Relaxed crystal structures

Cs4SnCl6 (R-3c), relaxed in r2SCAN+rVV10:
{"group": "R-3c", "cell": {"a": 12.988, "c": 16.545}, "sites": [["Cs", "6a", 0, 0, 0.25], ["Cs", "18e", 0.3731, 0, 0.25], ["Sn", "6b", 0, 0, 0], ["Cl", "36f", 0.0269, 0.1908, 0.3999]]}

Cs4SnBr6 (R-3c), relaxed in r2SCAN+rVV10:
{"group": "R-3c", "cell": {"a": 13.55, "c": 17.212}, "sites": [["Cs", "6a", 0, 0, 0.25], ["Cs", "18e", 0.3762, 0, 0.25], ["Sn", "6b", 0, 0, 0], ["Br", "36f", 0.0289, 0.193, 0.3992]]}

Rb3CdInCl6 (R-3c), relaxed in r2SCAN+rVV10:
{"group": "R-3c", "cell": {"a": 12.311, "c": 15.268}, "sites": [["In", "6a", 0, 0, 0.25], ["Rb", "18e", 0.3729, 0, 0.25], ["Cd", "6b", 0, 0, 0], ["Cl", "36f", 0.0268, 0.1867, 0.3989]]}

Cs4SnCl6 (R-3c), relaxed in r2SCAN:
{"group": "R-3c", "cell": {"a": 13.199, "c": 16.688}, "sites": [["Cs", "6a", 0, 0, 0.25], ["Cs", "18e", 0.3726, 0, 0.25], ["Sn", "6b", 0, 0, 0], ["Cl", "36f", 0.0263, 0.1884, 0.4005]]}

Cs4SnCl6 (P4/mnc), relaxed in r2SCAN+rVV10:
{"group": "P4/mnc", "cell": {"a": 9.083, "c": 9.637}, "sites": [["Cs", "8g", 0.1567, 0.6567, 0.25], ["Sn", "2a", 0, 0, 0], ["Cl", "4e", 0, 0, 0.289], ["Cl", "8h", 0.1108, 0.3013, 0]]}

Cs4SnCl6 (P4/nmm), relaxed in r2SCAN+rVV10:
{"group": "P4/nmm", "origin": 2, "cell": {"a": 5.667, "c": 23.724}, "sites": [["Cs", "2c", 0.25, 0.25, 0.9253], ["Cs", "2c", 0.25, 0.25, 0.744], ["Cs", "2c", 0.25, 0.25, 0.4058], ["Cs", "2c", 0.25, 0.25, 0.5809], ["Sn", "2c", 0.25, 0.25, 0.1784], ["Cl", "2c", 0.25, 0.25, 0.0695], ["Cl", "4f", 0.75, 0.25, 0.1592], ["Cl", "4f", 0.75, 0.25, 0.3249], ["Cl", "2b", 0.75, 0.25, 0.5]]}
